Relaxed point defects in MgHg3Se4 (P-43m)

Each is one defect in a periodic cell, named by the atoms that it adds and removes. Nearby atoms may have rearranged, and its site needn't be the most stable one. Unless it was free, the lattice is the bulk crystal's, which may come from another functional.

One interstitial Fe atom (FeHg18Mg6Se24, charge +3, atomic moments summing to 4.4 μB), relaxed in r2SCAN+rVV10:
49
Lattice="-6.0885 -6.0885 6.0885 -6.0885 6.0885 6.0885 -6.0885 0 -12.1769" pbc="T T T"
Se -7.559 1.398 -7.63
Hg -9.103 -2.742 -6.066
Mg -12.126 0.028 -6.068
Hg -9.101 2.806 -6.066
Mg -6.087 0.032 -6.049
Se -10.566 -4.68 -4.668
Se -13.572 -1.535 -4.641
Se -7.45 -1.499 -4.53
Se -10.652 1.405 -4.499
Hg -11.989 3.228 -3.233
Hg -8.975 -0.034 -2.983
Hg -3.133 0.007 -3.002
Hg -12.301 -2.866 -2.801
Hg -5.82 2.841 -2.828
Se -10.568 -1.499 -1.461
Se -4.666 -1.47 -1.482
Se -16.664 -1.397 -1.354
Se -13.734 1.405 -1.366
Se -7.577 1.548 -1.423
Se -10.728 4.553 -1.386
Fe -15.194 0.01 0.028
Mg -12 0.005 0.009
Mg -6.063 0.051 0.026
Hg -8.99 -2.997 0.076
Mg -0.124 0.005 0.05
Hg -9.049 3.131 0.119
Se -10.648 -4.561 1.431
Se -13.726 -1.398 1.411
Se -7.455 -1.471 1.536
Se -1.553 -1.502 1.52
Se -10.576 1.475 1.497
Se -4.54 1.554 1.462
Se -7.535 4.703 1.576
Hg -6.296 2.831 2.879
Hg -8.998 0.008 3.043
Hg -3.158 -0.032 3.027
Hg -6.125 -3.172 3.074
Hg -12.077 2.919 3.059
Hg -15.223 -0.033 3.297
Se -7.628 -4.623 4.632
Se -4.674 -1.498 4.584
Se -10.671 -1.384 4.573
Se -13.618 1.49 4.645
Se -7.559 1.518 4.705
Hg -9.138 -2.959 6.009
Mg -12.148 0.006 6.119
Hg -9.205 3.095 6.05
Se -10.669 1.495 7.578
Hg -9.083 -0.035 8.935
